Relaxed structures: amorphous SiO2/HfO2 with an oxide layer of 75% Cs and 25% Na

Each slab has the added oxide between SiO2 below and HfO2 above. Learned potentials melted, quenched and relaxed it. DFT then relaxed only its middle, for up to 12 steps.

A slab (Cs6Hf24Na2O100Si24), relaxed in r2SCAN:
156
Lattice="10.5 0 0 0 10.5 0 0 0 30" pbc="T T F"
O 0.8 4.905 5.273
O 2.121 7.28 5.257
O 0.813 2.128 5.618
O 10.127 7.461 5.628
O 3.674 9.359 5.562
O 4.831 1.484 5.666
O 3.021 3.514 5.734
Si 0.868 6.426 5.84
O 6.137 9.443 5.897
Si 1.425 3.586 6.021
O 0.05 10.174 6.031
Si 4.831 10.38 6.14
Si 3.241 7.932 6.229
Si 4.372 2.923 6.422
O 5.405 4.219 6.407
O 4.287 6.705 6.413
O 6.742 6.724 6.649
Si 9.913 8.779 6.581
Si 0.687 0.964 6.768
O 8.355 8.876 6.811
Si 6.857 8.357 6.893
Si 5.452 5.758 7.02
O 2.126 0.716 7.511
O 1.055 6.288 7.459
O 1.073 3.748 7.597
O 2.691 8.242 7.746
O 4.603 10.493 7.733
O 10.264 1.556 7.992
O 4.023 2.496 7.965
O 0.096 8.623 8.044
Si 1.317 7.613 8.349
Si 3.498 0.993 8.363
O 6.269 8.581 8.379
O 5.309 5.519 8.627
Si 0.381 2.865 8.751
O 9.576 3.619 9.376
O 3.514 0.323 9.855
O 1.432 2.551 9.92
O 1.503 7.17 9.867
Si 6.803 8.65 9.903
Si 4.847 6.445 9.975
O 4.172 7.965 9.983
O 8.349 8.843 10.287
O 6.419 7.027 10.515
Si 4.263 9.555 10.594
O 5.896 9.754 10.617
O 8.624 5.614 10.834
Si 9.125 4.047 10.875
O 4.175 5.49 11.026
O 1.175 9.547 10.994
Si 1.25 7.919 11.267
Si 1.272 2.891 11.52
O 7.884 3.22 11.48
O 0.001 3.898 11.747
Si 7.477 6.317 11.724
O 10.259 7.54 11.74
Si 9.044 8.588 11.79
O 5.246 3.334 11.998
O 2.631 3.526 12.004
O 3.841 9.638 12.124
O 0.851 1.491 12.219
Si 4.008 4.378 12.314
Si 0.675 10.408 12.319
O 2.319 7.595 12.41
O 9.568 9.986 12.418
O 7.868 7.695 12.487
Si 6.728 3.553 12.654
O 6.795 5.273 12.68
Si 2.944 8.88 13.283
O 1.598 9.849 13.519
O 3.988 5.014 13.731
O 7.017 2.931 14.044
Cs 6.61 10.192 14.266
O 3.734 8.563 14.569
Na 4.045 6.558 15.271
O 8.924 8.247 15.343
Cs 8.736 5.083 15.37
Cs 4.957 3.766 16.411
Cs 1.268 8.702 16.445
Cs 1.206 2.851 16.559
O 6.588 9.254 16.875
O 6.756 6.695 17.148
Hf 8.322 8.046 17.091
O 10.136 0.797 17.306
O 3.492 1.561 17.54
O 9.714 6.577 17.628
O 3.71 6.92 17.64
Cs 7.248 1.342 17.65
Hf 5.41 8.069 17.873
O 8.9 9.248 18.806
O 8.756 4.209 19.018
O 1.592 4.562 19.046
O 4.605 9.735 18.975
Hf 10.312 0.368 19.125
O 1.658 9.757 19.119
Hf 3.158 0.773 19.202
O 4.791 4.801 19.163
Na 6.98 5.71 19.271
Hf 10.137 5.682 19.334
Hf 3.135 5.948 19.374
O 1.284 1.766 19.59
O 6.321 7.826 19.654
O 1.236 6.969 19.809
O 6.533 2.414 20.098
O 9.104 1.489 20.21
O 8.89 6.798 20.401
O 3.565 2.258 20.535
O 3.595 7.492 20.599
Hf 8.333 3.215 20.69
Hf 1.68 3.361 20.72
Hf 5.119 3.587 20.728
Hf 8.446 8.651 20.685
Hf 1.719 8.615 20.771
Hf 5.045 8.941 20.8
O 10.312 9.504 21.139
O 10.352 4.32 21.166
O 3.183 4.735 21.23
O 6.811 4.644 21.316
O 6.828 9.783 21.303
O 3.273 9.976 21.272
O 1.548 3.384 22.89
O 5.045 3.386 22.892
O 8.547 3.38 22.894
O 1.548 8.632 22.905
O 5.046 8.633 22.906
O 8.546 8.63 22.904
O 1.548 0.658 23.093
O 5.05 0.658 23.095
O 8.548 0.653 23.098
O 1.547 5.91 23.09
O 5.053 5.91 23.095
O 8.55 5.908 23.091
Hf 3.299 4.798 23.375
Hf 6.8 4.796 23.379
Hf 10.298 4.796 23.375
Hf 3.298 10.046 23.389
Hf 6.797 10.044 23.391
Hf 10.299 10.044 23.389
Hf 1.549 2.135 24.475
Hf 5.049 2.134 24.476
Hf 8.549 2.13 24.477
Hf 1.549 7.377 24.485
Hf 5.05 7.379 24.486
Hf 8.55 7.376 24.485
O 3.295 3.426 24.846
O 6.794 3.423 24.848
O 10.301 3.425 24.846
O 3.299 0.987 24.906
O 6.799 0.985 24.911
O 10.299 0.986 24.907
O 3.298 6.231 24.905
O 6.804 6.23 24.909
O 10.298 6.23 24.906
O 3.297 8.672 24.861
O 6.794 8.67 24.862
O 10.299 8.671 24.861

A slab (Cs6Hf24Na2O100Si24), relaxed in r2SCAN:
156
Lattice="10.5 0 0 0 10.5 0 0 0 30" pbc="T T F"
O 8.537 1.519 5.291
O 7.627 9.33 5.327
O 7.318 6.586 5.393
O 9.685 7.836 5.523
O 0.241 3.421 5.633
O 8.149 4.062 5.566
O 1.026 5.926 5.797
Si 9.214 2.897 5.95
O 5.529 4.662 5.938
Si 7.677 0.293 6.021
Si 8.112 7.9 5.957
Si 7.079 5.138 6.127
O 2.837 4.144 6.185
Si 1.261 4.443 6.435
Si 0.442 7.311 6.375
O 6.146 0.677 6.455
O 1.574 8.473 6.641
Si 4.309 4.074 6.863
O 4.557 2.524 7.176
O 8.451 0.153 7.439
O 9.367 2.627 7.548
O 7.882 7.853 7.578
O 7.405 5.312 7.719
Si 5.653 1.527 7.774
O 10.353 6.924 7.826
O 3.285 7.091 7.939
Si 2.449 8.462 8.025
O 0.984 4.418 8.054
Si 8.473 1.536 8.308
O 4.376 4.827 8.298
O 7.002 2.208 8.377
O 3.362 9.729 8.373
Si 7.291 6.694 8.567
O 5.745 7.101 8.715
Si 4.351 6.326 8.874
O 5.116 0.817 9.103
Si 0.091 7.576 9.332
O 1.47 8.412 9.299
Si 0.766 4.661 9.64
O 8.951 0.935 9.739
Si 3.928 10.405 9.704
O 9.551 8.691 9.895
O 7.864 6.408 10.048
O 0.374 6.188 10.125
O 10.077 3.762 10.297
O 2.155 4.221 10.371
O 3.89 6.398 10.391
O 2.845 0.808 10.483
O 4.573 9.346 10.727
Si 9.081 10.073 10.685
Cs 6.375 2.587 11.254
O 7.636 9.784 11.342
Si 7.555 6.143 11.653
O 5.949 5.728 11.844
Si 9.836 3.856 11.928
Si 4.377 6.256 11.922
O 10.038 10.406 11.919
Si 2.367 4.057 11.986
Si 2.718 1.165 12.082
O 8.573 4.928 12.108
O 3.291 2.706 12.216
Si 4.498 9.226 12.359
O 9.363 2.424 12.488
O 7.756 7.459 12.507
O 1.28 1.411 12.637
O 0.826 4.233 12.562
O 3.363 5.191 12.589
O 4.083 7.672 12.659
O 3.5 10.436 12.828
Si 7.482 9.069 12.862
Si 10.237 1.087 13.079
O 5.888 9.397 13.09
O 8.32 9.496 14.076
O 10.135 0.954 14.617
Cs 6.546 2.343 14.686
Cs 10.017 7.215 15.315
O 5.882 4.548 16.034
O 4.812 0.808 16.181
Cs 5.11 7.552 16.211
Na 8.75 10.335 16.24
Na 9.907 2.378 16.349
O 10.001 4.586 16.266
Cs 2.127 0.082 16.771
O 7.489 1.968 17.246
Cs 2.596 4.592 17.183
O 6.941 9.484 17.379
O 7.915 6.248 17.665
Hf 5.861 0.779 17.761
Hf 6.256 4.359 17.872
O 9.792 8.638 18.026
O 9.798 0.699 18.125
Hf 9.54 4.971 18.071
Hf 7.912 8.125 18.432
O 5.042 5.77 18.501
O 5.024 2.788 18.597
O 0.449 6.175 18.667
O 10.449 3.197 18.755
O 7.96 3.922 18.966
Hf 8.635 1.972 19.085
O 4.669 10.159 19.078
O 1.768 9.721 19.439
Hf 10.272 9.784 19.639
O 7.018 0.987 19.684
O 6.356 7.826 19.696
O 2.527 4.003 19.946
O 2.909 6.909 20.057
O 8.283 9.305 20.121
Hf 4.813 6.589 20.303
Hf 4.157 2.932 20.416
Hf 0.92 2.963 20.528
Hf 1.053 6.489 20.529
O 2.508 1.575 20.567
Hf 6.358 9.804 20.572
Hf 3.276 10.172 20.584
O 10.038 1.297 20.741
O 0.034 8.134 20.962
O 4.882 1.06 21.127
O 0.042 4.747 21.076
O 4.937 4.697 21.053
O 4.622 8.58 21.15
O 1.089 2.991 22.709
O 6.336 2.996 22.688
O 1.087 6.495 22.712
O 6.334 6.5 22.691
O 1.088 9.998 22.71
O 6.334 10.007 22.687
O 3.807 2.998 22.892
O 9.061 2.993 22.896
O 3.805 6.5 22.889
O 9.062 6.496 22.899
O 3.805 9.999 22.89
O 9.061 9.995 22.894
Hf 4.924 1.249 23.171
Hf 10.179 1.244 23.191
Hf 4.923 4.749 23.172
Hf 10.176 4.744 23.194
Hf 10.177 8.247 23.193
Hf 4.922 8.251 23.17
Hf 2.343 2.995 24.291
Hf 7.584 2.994 24.277
Hf 2.344 6.497 24.291
Hf 7.585 6.497 24.278
Hf 2.344 9.997 24.292
Hf 7.585 9.998 24.276
O 6.292 1.253 24.648
O 6.291 4.751 24.645
O 6.292 8.256 24.641
O 1.048 1.248 24.668
O 3.493 1.246 24.708
O 8.734 1.243 24.71
O 1.047 4.746 24.668
O 3.491 4.748 24.706
O 8.731 4.744 24.709
O 1.048 8.248 24.668
O 3.492 8.247 24.707
O 8.732 8.247 24.711

A slab (Cs6Hf24Na2O100Si24), relaxed in r2SCAN:
156
Lattice="10.5 0 0 0 10.5 0 0 0 30" pbc="T T F"
O 0.289 7.352 5.339
O 8.168 8.371 5.338
O 7.539 0.433 5.498
O 8.546 5.795 5.547
O 2.95 8.216 5.544
O 5.524 9.154 5.469
O 7.878 3.098 5.873
Si 9.219 7.242 5.872
Si 7.068 9.426 5.939
O 3.415 0.221 6.2
O 10.325 4.081 6.244
Si 4.06 9.236 6.199
O 9.895 1.526 6.266
Si 1.636 7.568 6.266
Si 8.265 1.59 6.375
O 1.94 2.366 6.393
Si 8.732 4.411 6.366
Si 0.412 2.685 6.809
O 2.099 6.208 7.038
Si 2.875 1.327 7.244
O 9.375 7.399 7.49
O 1.203 8.597 7.455
O 7.112 9.356 7.571
O 4.313 8.902 7.75
O 4.19 2.051 7.889
O 8.316 4.594 7.91
O 7.849 1.303 7.953
O 9.588 9.929 8.203
Si 10.303 8.498 8.253
O 1.874 0.763 8.434
O 0.317 2.795 8.438
O 5.764 4.244 8.439
O 3.12 4.274 8.464
Si 2.657 5.803 8.513
Si 8.041 10.284 8.539
Si 4.426 3.384 8.792
O 3.954 6.67 8.969
Si 7.24 4.469 9.098
Si 4.086 8.272 9.193
Si 0.961 1.663 9.444
O 1.388 5.834 9.522
O 10.485 8.052 9.79
O 7.622 3.145 9.944
O 2.726 8.747 9.972
O 7.324 5.731 10.109
O 7.672 10.262 10.085
O 5.292 8.736 10.165
O 0.052 0.636 10.309
O 4.438 3.027 10.367
Si 0.501 6.705 10.552
O 1.917 2.296 10.751
O 4.184 0.521 10.955
O 9.987 3.077 11.127
O 9.731 5.995 11.191
Si 3.652 2.012 11.364
Si 8.371 3.058 11.362
Si 4.954 9.669 11.458
Si 8.089 5.902 11.583
Si 2.38 8.587 11.565
Si 7.738 0.083 11.668
O 1.598 7.167 11.706
Si 0.09 0.161 11.877
O 7.846 1.667 12.023
Si 0.802 2.888 12.097
O 1.335 9.677 12.114
O 8.001 4.354 12.247
O 9.155 9.986 12.241
O 3.826 8.81 12.312
O 6.329 10.01 12.259
O 7.598 6.979 12.578
O 0.438 1.445 12.822
O 3.593 2.331 12.867
O 1.246 4.095 12.937
Cs 3.983 5.367 13.285
Cs 10.47 6.376 14.155
O 2.581 7.505 14.829
Cs 2.837 0.095 14.875
Cs 6.456 7.902 15.678
Cs 6.041 2.923 16.142
O 5.212 0.138 16.306
Cs 10.31 3.084 16.298
Hf 2.856 7.117 16.676
O 4.361 5.805 16.847
O 1.22 5.939 17.048
O 8.312 5.046 17.07
Na 9.649 6.99 17.074
O 3.272 8.929 17.509
Hf 4.737 10.305 18.097
O 9.462 8.838 18.394
O 3.186 1.172 18.485
O 9.623 1.153 18.519
O 6.517 9.163 18.474
Na 1.109 10.352 18.488
O 6.501 1.203 18.648
O 6.379 6.607 18.681
O 2.897 6.704 18.845
Hf 7.93 5.252 18.944
Hf 4.641 5.504 18.857
Hf 1.282 5.359 19.022
Hf 8.132 10.293 19.004
O 6.016 4.035 19.076
O 9.87 6.13 19.053
O 0.691 3.466 19.177
O 3.151 4.171 19.395
O 8.353 3.584 19.998
Hf 2.862 2.287 20.06
Hf 9.917 2.267 20.142
O 1.124 8.916 20.147
O 4.542 9.117 20.119
Hf 6.525 2.426 20.189
Hf 9.849 7.848 20.195
Hf 6.345 7.963 20.218
Hf 2.868 8.048 20.34
O 8.13 9.053 20.574
O 8.142 1.151 20.706
O 1.181 1.328 20.71
O 4.672 1.664 20.708
O 4.694 6.535 20.692
O 8.022 6.542 20.697
O 1.213 6.428 20.755
O 2.902 2.468 22.361
O 6.398 2.465 22.36
O 9.901 2.462 22.359
O 2.894 7.716 22.355
O 6.401 7.713 22.357
O 9.903 7.713 22.357
O 9.901 5.185 22.547
O 6.401 10.438 22.549
O 9.901 10.437 22.548
O 2.9 5.189 22.551
O 6.401 5.188 22.551
O 2.901 10.441 22.552
Hf 1.152 1.058 22.843
Hf 4.652 1.058 22.843
Hf 8.151 1.055 22.842
Hf 1.15 6.307 22.839
Hf 4.65 6.305 22.839
Hf 8.152 6.304 22.84
Hf 2.9 3.722 23.944
Hf 6.4 3.72 23.942
Hf 9.901 3.721 23.942
Hf 2.899 8.97 23.94
Hf 6.4 8.97 23.939
Hf 9.901 8.97 23.94
O 1.151 2.43 24.315
O 4.651 2.431 24.316
O 8.15 2.429 24.311
O 1.15 7.679 24.313
O 4.646 7.68 24.307
O 8.152 7.679 24.309
O 1.148 4.872 24.369
O 4.65 4.872 24.369
O 8.152 4.871 24.37
O 1.149 10.121 24.369
O 4.651 10.12 24.369
O 8.15 10.12 24.368

A slab (Cs6Hf24Na2O100Si24), relaxed in r2SCAN:
156
Lattice="10.5 0 0 0 10.5 0 0 0 30" pbc="T T F"
O 8.62 4.161 5.258
O 0.747 5.16 5.416
O 5.714 4.137 5.45
O 2.702 7.331 5.543
O 5.277 7.773 5.73
O 3.892 2.138 5.878
Si 7.195 4.681 5.928
O 7.341 6.293 5.867
Si 10.064 4.243 6.078
Si 2.022 5.938 6.133
O 3.81 9.864 6.055
O 3.202 4.806 6.166
Si 4.367 3.67 6.301
Si 3.845 8.242 6.298
O 0.061 2.708 6.427
O 7.486 8.92 6.516
Si 6.628 7.547 6.584
O 9.301 0.423 6.696
Si 3.911 0.792 6.836
Si 8.727 9.537 7.347
O 9.757 8.275 7.429
O 7.202 4.192 7.466
O 9.688 4.899 7.529
O 1.394 6.51 7.515
Si 9.943 1.676 7.551
O 2.667 0.768 7.847
O 5.21 1.019 7.832
O 4.679 3.568 7.89
O 3.847 7.892 7.902
O 6.277 7.185 8.151
Si 0.535 7.675 8.236
Si 8.517 4.153 8.386
O 8.979 2.593 8.503
O 1.433 8.998 8.48
O 0.371 0.977 8.682
Si 5.148 2.332 8.819
O 8.257 10.079 8.798
Si 1.675 0.043 8.884
Si 4.896 7.31 9.008
Cs 1.601 3.744 9.17
O 6.55 2.581 9.592
O 0.024 6.926 9.567
O 8.221 5.029 9.663
O 4.251 5.968 9.718
O 4.064 2.258 10.014
O 5.076 8.365 10.215
O 2.296 0.253 10.343
Si 8.517 10 10.442
O 10.115 9.935 10.794
O 1.707 8.122 10.956
O 7.905 0.883 11.074
Si 7.134 2.3 11.113
Si 0.617 6.679 11.111
O 7.932 8.693 11.146
O 1.951 5.651 11.167
Si 3.563 5.72 11.211
Si 8.496 5.071 11.268
O 10.076 5.325 11.467
Si 4.266 2.636 11.597
O 8.072 3.513 11.639
O 3.997 4.227 11.735
Si 0.609 9.026 11.736
Si 4.759 8.322 11.818
Si 2.723 0.171 11.912
O 5.775 2.245 12.036
O 7.589 6.212 11.954
O 4.013 6.915 12.176
O 3.956 9.68 12.183
O 3.166 1.693 12.345
O 10.375 7.67 12.286
Si 7.625 7.794 12.524
O 6.054 8.283 12.732
O 1.391 10.129 12.685
Cs 0.529 3.42 13.677
O 8.307 7.969 13.914
O 8.231 3.625 14.988
Na 8.233 5.971 15.224
O 2.569 3.89 15.636
Cs 5.387 3.145 15.684
Cs 6.354 9.146 15.771
Cs 10.38 8.798 16.279
O 0.099 2.141 16.447
O 9.967 5.192 16.635
O 3.179 1.179 16.677
Hf 8.946 3.258 16.669
O 6.78 6.551 16.87
Hf 1.909 2.75 16.97
Cs 3.449 6.35 17.135
O 7.628 1.838 17.428
O 1.422 4.26 18.381
O 1.89 9.667 18.388
Hf 3.446 0.45 18.491
O 8.495 4.32 18.501
O 5.399 4.657 18.528
Hf 10.362 5.643 18.521
O 5.209 9.778 18.461
O 8.344 9.859 18.529
Hf 7.012 5.895 18.629
O 1.043 7.17 18.738
Na 10.468 0.486 18.797
Hf 6.794 0.717 18.872
O 4.953 1.826 18.981
O 2.194 1.911 19.03
O 8.882 6.938 19.081
O 6.565 7.453 19.844
O 3.495 7.461 19.974
Hf 1.756 8.537 20.008
O 10.247 2.2 20.105
Hf 5.242 3.495 20.086
Hf 8.47 8.639 20.075
Hf 1.497 3.35 20.186
Hf 5.017 8.636 20.209
O 7.089 2.107 20.262
Hf 8.653 3.31 20.27
O 10.355 9.384 20.537
O 3.376 4.17 20.614
O 10.374 4.754 20.553
O 3.382 10.015 20.594
O 6.929 4.673 20.667
O 6.842 9.917 20.658
O 1.62 3.436 22.284
O 5.119 3.441 22.281
O 8.627 3.436 22.283
O 1.624 8.685 22.291
O 5.123 8.69 22.289
O 8.632 8.684 22.292
O 1.619 0.713 22.487
O 5.121 0.715 22.481
O 8.624 0.711 22.485
O 1.622 5.964 22.484
O 5.123 5.968 22.477
O 8.624 5.964 22.481
Hf 3.373 4.853 22.765
Hf 6.872 4.854 22.764
Hf 10.373 4.851 22.769
Hf 3.37 10.101 22.774
Hf 6.871 10.102 22.773
Hf 10.373 10.099 22.778
Hf 1.62 2.191 23.872
Hf 5.12 2.191 23.866
Hf 8.622 2.188 23.87
Hf 1.623 7.436 23.876
Hf 5.125 7.437 23.871
Hf 8.626 7.435 23.875
O 3.37 3.486 24.24
O 6.869 3.485 24.235
O 10.371 3.484 24.245
O 3.372 8.733 24.248
O 6.874 8.733 24.245
O 3.371 1.045 24.296
O 6.869 1.044 24.294
O 10.37 1.043 24.3
O 3.377 6.291 24.293
O 6.873 6.291 24.292
O 10.372 6.289 24.297
O 10.376 8.731 24.254

A slab (Cs6Hf24Na2O100Si24), relaxed in r2SCAN:
156
Lattice="10.5 0 0 0 10.5 0 0 0 30" pbc="T T F"
O 6.755 5.609 5.335
O 3.919 6.022 5.326
O 9.316 6.219 5.343
O 10.026 8.776 5.342
O 8.464 3.611 5.51
O 1.366 6.71 5.508
O 8.96 0.891 5.724
Si 8.218 5.173 5.909
Si 10.4 7.28 5.91
O 2.693 2.35 6.022
Si 5.292 5.45 6.009
O 5.055 3.831 6.077
O 0.951 0.298 6.19
Si 9.948 10.167 6.192
Si 8.991 2.382 6.429
Si 2.692 6.386 6.36
O 4.995 1.237 6.717
Si 4.161 2.634 6.694
O 0.071 2.704 6.701
Si 1.38 1.749 6.788
O 3.12 7.67 7.254
O 5.299 9.043 7.328
O 5.401 6.365 7.376
O 2.547 5.173 7.453
O 8.339 5.241 7.528
O 10.437 7.407 7.541
O 9.418 9.768 7.69
Si 5.199 0.071 7.843
O 8.08 2.36 7.783
Si 4.609 7.704 7.911
O 3.86 3.095 8.216
O 1.715 1.569 8.351
Si 9.597 8.398 8.54
O 6.625 0.3 8.551
O 3.906 0.121 8.821
Si 3.162 4.442 8.781
O 8.208 7.57 8.809
Si 7.911 1.173 8.853
Si 8.342 5.941 8.969
O 4.348 5.272 9.432
O 4.525 7.798 9.54
Si 2.655 0.877 9.567
O 1.98 4.26 9.842
O 7.228 5.174 9.836
O 9.741 6.089 9.954
O 9.958 8.688 10.046
O 8.76 1.11 10.128
O 1.845 10.245 10.362
O 3.373 1.958 10.534
Si 4.258 6.494 10.481
O 5.621 3.506 11.104
Si 10.043 7.353 11.086
Si 6.434 4.909 11.242
O 2.828 6.348 11.209
Si 2.185 4.827 11.36
O 5.475 6.24 11.491
Si 4.273 2.704 11.703
O 0.853 8.032 11.812
Si 9.175 1.109 11.87
Si 1.282 9.689 11.872
O 10.405 0.075 12.032
O 9.693 2.658 12.053
O 0.798 4.826 12.121
O 3.295 3.964 12.157
O 8.99 7.002 12.261
Cs 5.502 9.556 12.34
O 7.376 4.919 12.522
O 7.85 0.731 12.6
O 4.624 1.746 12.871
O 2.343 9.907 13.006
Si 0 3.675 13.065
Si 8.407 5.909 13.391
O 9.495 4.736 13.818
Na 2.65 1.481 14.069
O 0.958 2.982 14.088
Cs 6.739 2.553 14.509
O 7.829 6.567 14.685
Cs 2.419 5.222 15.067
O 4.014 2.163 16.033
Cs 3.905 9.767 16.794
Cs 8.919 4.493 16.907
Cs 8.945 8.503 16.909
Hf 4.086 3.283 17.553
O 5.693 4.422 17.652
O 2.265 3.998 17.902
O 4.648 2.234 19.139
O 10.388 6.361 19.21
O 7.651 6.492 19.174
O 10.294 9.488 19.21
O 2.475 9.57 19.174
O 7.621 9.877 19.221
O 7.389 2.839 19.287
O 10.355 3.13 19.25
O 2.397 6.46 19.316
Na 1.053 1 19.356
O 5.163 6.537 19.415
O 5.171 9.824 19.377
Hf 1.159 4.712 19.512
Hf 6.458 4.815 19.528
Hf 6.469 1.048 19.747
Hf 1.235 8.107 19.771
Hf 6.461 8.164 19.84
Hf 9.102 2.843 20.808
O 2.696 4.401 20.798
Hf 3.774 6.35 20.839
Hf 9.09 6.367 20.836
Hf 3.691 9.859 20.815
Hf 9.155 9.907 20.812
O 2.674 1.134 20.934
O 7.989 4.655 20.942
Hf 3.787 2.698 20.982
O 7.906 1.102 21.091
O 7.949 8.131 21.147
O 5.219 4.548 21.161
O 2.67 8.097 21.249
O 10.343 1.102 21.299
O 0.004 4.7 21.317
O 5.247 1.121 21.36
O 5.191 8.13 21.367
O 10.466 8.067 21.359
O 4.059 2.855 22.987
O 9.309 2.86 22.986
O 4.061 6.36 22.989
O 9.313 6.352 22.987
O 4.056 9.854 22.986
O 9.306 9.859 22.984
O 1.334 2.855 23.182
O 6.584 2.856 23.181
O 1.339 6.354 23.181
O 6.586 6.353 23.183
O 1.331 9.854 23.18
O 6.58 9.855 23.183
Hf 0.217 1.105 23.468
Hf 5.466 1.105 23.47
Hf 0.219 4.605 23.471
Hf 5.47 4.604 23.471
Hf 0.219 8.103 23.467
Hf 5.467 8.103 23.471
Hf 2.802 2.852 24.571
Hf 8.054 2.855 24.57
Hf 2.805 6.353 24.572
Hf 8.056 6.354 24.571
Hf 2.802 9.853 24.569
Hf 8.051 9.855 24.568
O 4.093 1.104 24.939
O 9.344 1.107 24.936
O 4.096 4.602 24.94
O 9.347 4.604 24.942
O 4.096 8.105 24.944
O 9.346 8.107 24.935
O 1.653 1.102 24.997
O 6.903 1.106 24.998
O 1.655 4.605 25
O 6.907 4.604 25
O 1.654 8.102 24.996
O 6.905 8.103 24.997

A slab (Cs6Hf24Na2O100Si24), relaxed in r2SCAN:
156
Lattice="10.5 0 0 0 10.5 0 0 0 30" pbc="T T F"
O 10.09 9.16 5.214
O 9.346 1.275 5.298
O 10.116 6.56 5.283
O 9.196 4.045 5.43
O 2.081 8.043 5.523
Si 0.441 7.893 5.795
O 7.469 5.895 5.964
Si 9.2 10.285 5.99
Si 9.087 5.543 6.075
O 4.703 9.292 6.114
O 7.614 9.796 6.086
Si 9.341 2.633 6.219
O 5.853 1.203 6.28
O 4.55 5.86 6.27
Si 3.198 8.731 6.596
Si 6.062 10.117 6.625
O 5.995 3.833 6.741
Si 6.083 5.442 6.737
O 0.166 2.857 7.121
Si 6.465 2.39 7.223
O 8.076 2.392 7.199
O 2.293 9.936 7.19
O 0.282 7.858 7.437
O 10.027 10.475 7.395
O 1.754 5.787 7.538
Si 3.392 6.002 7.472
O 9.614 5.577 7.652
O 3.493 7.612 7.748
Si 1.002 10.329 8.089
O 6.267 6.156 8.18
Si 0.398 6.431 8.247
O 6.15 9.936 8.242
O 3.85 4.76 8.441
O 1.461 1.271 8.671
O 6.029 2.026 8.741
Si 0.568 2.601 8.663
O 1.496 3.773 9.299
Si 6.264 0.57 9.398
O 0.578 9.546 9.455
O 9.723 2.474 9.558
Si 3.083 3.955 9.692
Si 6.721 5.793 9.653
O 0.592 6.636 9.85
O 3.665 2.487 9.968
O 6.977 4.223 9.985
O 7.755 0.668 10.057
O 8.055 6.615 10.053
O 5.12 0.327 10.487
O 5.554 6.344 10.621
Si 8.921 1.625 10.654
Si 10.318 9.594 10.87
O 8.855 8.858 11.032
O 3.282 4.799 11.05
Si 4.326 1.623 11.197
O 9.99 0.612 11.388
Si 8.401 7.357 11.443
Si 6.862 3.545 11.481
Si 0.671 7.012 11.466
O 5.644 2.543 11.654
O 8.252 2.67 11.732
O 0.792 8.633 11.748
O 9.702 6.615 12.084
Si 5.889 6.218 12.198
O 1.848 6.41 12.341
O 3.496 1.128 12.405
O 7.086 7.354 12.448
O 6.663 4.808 12.485
Si 3.102 5.361 12.58
O 4.471 6.325 12.944
Cs 6.463 10.466 13.28
O 2.86 4.376 13.755
Na 3.559 2.282 14.316
Na 9.607 2.616 14.26
Cs 1.966 8.977 14.664
O 5.708 2.273 15.085
O 7.986 3.779 15.188
O 8.12 1.109 15.498
Si 7.163 2.515 15.674
O 2.399 0.988 15.803
Cs 5.4 5.35 16.102
Cs 1.617 4.83 16.417
Cs 5.066 0.001 16.755
O 10.395 10.315 16.83
O 3.179 7.402 17.06
Hf 8.883 0.891 17.384
Hf 1.492 1.008 17.449
O 7.137 2.406 17.38
O 10.27 2.379 17.52
Cs 9.69 7.587 17.926
O 2.63 2.576 18.179
O 2.267 10.007 18.598
O 8.275 9.967 18.674
Hf 3.204 8.091 18.83
O 5.156 4.175 19.111
O 8.515 4.364 19.104
O 4.895 9.127 19.122
Hf 6.9 3.039 19.312
O 1.048 4.759 19.262
Hf 10.297 3.156 19.499
O 5.491 1.569 19.729
O 0.613 1.322 19.836
O 8.476 1.821 19.849
Hf 3.688 2.706 19.769
O 1.406 7.893 19.805
O 3.497 6.479 20.119
O 6.715 6.503 20.456
Hf 1.536 10.166 20.585
Hf 8.475 10.428 20.604
Hf 5.073 5.453 20.742
Hf 1.363 6.054 20.702
Hf 4.88 10.302 20.683
O 3.171 1.079 20.753
Hf 8.4 5.488 20.823
O 9.956 6.626 20.794
O 6.737 3.967 21.203
O 3.325 4.066 21.189
O 3.248 9.147 21.244
O 10.151 9.529 21.163
O 6.756 9.63 21.204
O 10.019 3.962 21.287
O 1.443 5.269 22.849
O 1.448 0.022 22.851
O 4.959 0.016 22.856
O 8.459 0.021 22.853
O 4.959 5.266 22.85
O 8.447 5.272 22.852
O 1.448 2.746 23.042
O 4.951 2.74 23.04
O 8.449 2.745 23.044
O 1.454 7.996 23.038
O 4.956 7.993 23.043
O 8.455 7.994 23.049
Hf 3.2 3.859 23.33
Hf 6.7 3.863 23.334
Hf 10.197 3.864 23.332
Hf 3.204 9.112 23.335
Hf 6.707 9.112 23.338
Hf 10.204 9.116 23.335
Hf 1.449 1.279 24.434
Hf 4.952 1.278 24.435
Hf 8.451 1.278 24.435
Hf 1.45 6.529 24.429
Hf 4.953 6.526 24.432
Hf 8.453 6.526 24.436
O 3.201 5.236 24.794
O 6.702 5.237 24.808
O 10.198 5.238 24.804
O 3.201 10.487 24.802
O 6.708 10.488 24.806
O 10.204 10.488 24.809
O 3.2 2.428 24.86
O 6.697 2.429 24.864
O 10.199 2.43 24.862
O 3.201 7.676 24.86
O 6.701 7.678 24.865
O 10.207 7.679 24.862
